Relaxed surfaces of CaPtGe (Pnma)

Miller indices refer to the conventional cell with roughly a = 7.1 Å, b = 4.4 Å, c = 7.4 Å. A slab's termination, or an adsorbate's site, needn't be the most stable one. Unless it was free, the lattice is the bulk crystal's, which may come from another functional.

A (101) slab (12 Ca, 12 Ge and 12 Pt atoms), relaxed in PBEsol:
36
Lattice="4.3994 0 0 0 10.24 0 0 0 28.4428" pbc="T T F"
Ca 1.1 4.308 7.526
Ca 3.3 9.372 7.506
Ge 3.3 2.195 7.837
Pt 1.1 7.324 7.969
Pt 1.1 1.217 8.476
Ge 3.3 6.423 8.487
Pt 3.3 4.154 9.572
Ge 1.1 9.206 9.646
Ge 1.1 3.091 10.395
Pt 3.3 8.304 10.618
Ca 3.3 1.011 10.663
Ca 1.1 6.198 10.7
Ca 3.3 4.043 12.592
Pt 1.1 1.996 12.719
Ca 1.1 9.238 12.711
Ge 3.3 7.13 12.873
Ge 3.3 1.145 13.74
Pt 1.1 6.111 13.688
Ge 1.1 3.771 14.703
Pt 3.3 9.045 14.755
Ge 1.1 8.025 15.57
Pt 3.3 2.92 15.724
Ca 3.3 5.918 15.732
Ca 1.1 0.873 15.851
Ca 3.3 8.957 17.742
Ca 1.1 3.905 17.78
Pt 1.1 6.852 17.825
Ge 3.3 1.825 18.048
Ge 3.3 5.95 18.797
Pt 1.1 0.761 18.871
Pt 3.3 3.698 19.967
Ge 1.1 8.733 19.956
Pt 3.3 7.832 20.473
Ge 1.1 2.721 20.606
Ca 3.3 0.608 20.917
Ca 1.1 5.784 20.937

A (201) slab (16 Ca, 16 Ge and 16 Pt atoms), relaxed in PBEsol:
48
Lattice="4.3994 0 0 0 16.3833 0 0 0 27.7389" pbc="T T F"
Ge 3.3 13.728 7.992
Pt 1.1 14.78 7.971
Ca 3.3 0.453 8.115
Ca 3.3 8.276 8.377
Pt 3.3 11.322 8.578
Ge 1.1 10.166 8.855
Ge 3.3 3.251 9.354
Pt 1.1 2.151 9.709
Ca 1.1 5.282 9.766
Ca 1.1 12.912 10.127
Ge 1.1 16.039 10.096
Pt 1.1 8.16 10.466
Pt 3.3 14.928 10.788
Ge 3.3 7.068 11.239
Ca 3.3 10.225 11.213
Ca 3.3 1.28 11.727
Pt 3.3 4.533 11.66
Ge 1.1 3.301 12.148
Ge 3.3 13.068 12.497
Pt 1.1 11.816 12.891
Ge 1.1 9.256 12.997
Ca 1.1 15.141 13.013
Ca 1.1 6.172 13.214
Pt 3.3 8.152 13.699
Pt 1.1 1.576 14.04
Ca 3.3 3.556 14.525
Ge 3.3 0.472 14.742
Ca 3.3 10.97 14.726
Pt 3.3 14.295 14.848
Ge 1.1 13.043 15.241
Ge 3.3 6.427 15.591
Ca 1.1 8.448 16.012
Pt 1.1 5.195 16.079
Ge 1.1 2.66 16.5
Ca 1.1 15.886 16.526
Pt 1.1 11.183 16.951
Pt 3.3 1.568 17.273
Ge 3.3 10.073 17.643
Ca 3.3 13.199 17.612
Ca 3.3 4.446 17.973
Pt 3.3 7.577 18.03
Ge 1.1 6.477 18.385
Ge 3.3 15.945 18.883
Pt 1.1 14.789 19.16
Ca 1.1 1.452 19.362
Ca 1.1 9.275 19.624
Ge 1.1 12.383 19.746
Pt 3.3 11.332 19.768

A (210) slab (16 Ca, 16 Ge and 16 Pt atoms), relaxed in PBEsol:
48
Lattice="7.3837 0 0 0 11.303 0 0 0 25.2642" pbc="T T F"
Ca 2.189 3.104 7.806
Ca 1.502 8.756 7.806
Pt 0.874 0.541 7.942
Pt 2.818 6.193 7.942
Ge 0.496 5.605 8.236
Ge 3.196 11.256 8.236
Ge 6.702 2.257 8.778
Ge 4.374 7.909 8.778
Ca 5.133 4.85 9.091
Ca 5.943 10.501 9.091
Pt 4.365 1.785 9.436
Pt 6.711 7.437 9.436
Pt 0.657 3.881 10.253
Pt 3.035 9.533 10.253
Ca 1.435 0.833 10.675
Ca 2.257 6.484 10.675
Ge 3.068 3.382 10.922
Ge 0.624 9.034 10.922
Ge 4.301 0.078 11.502
Ge 6.774 5.729 11.502
Ca 5.92 2.616 11.915
Ca 5.156 8.267 11.915
Pt 4.369 5.165 12.214
Pt 6.707 10.816 12.214
Pt 3.015 1.685 13.05
Pt 0.677 7.336 13.05
Ca 1.464 4.234 13.35
Ca 2.228 9.885 13.35
Ge 0.61 1.12 13.762
Ge 3.082 6.772 13.762
Ge 4.316 3.467 14.343
Ge 6.759 9.119 14.343
Ca 5.127 0.365 14.589
Ca 5.949 6.017 14.589
Pt 6.727 2.968 15.011
Pt 4.349 8.619 15.011
Pt 3.019 5.064 15.829
Pt 0.673 10.716 15.829
Ca 2.251 2 16.173
Ca 1.441 7.651 16.173
Ge 0.682 4.592 16.487
Ge 3.01 10.243 16.487
Ge 6.888 1.245 17.028
Ge 4.188 6.896 17.028
Pt 4.566 0.657 17.323
Pt 6.509 6.308 17.323
Ca 5.194 3.745 17.458
Ca 5.881 9.397 17.458
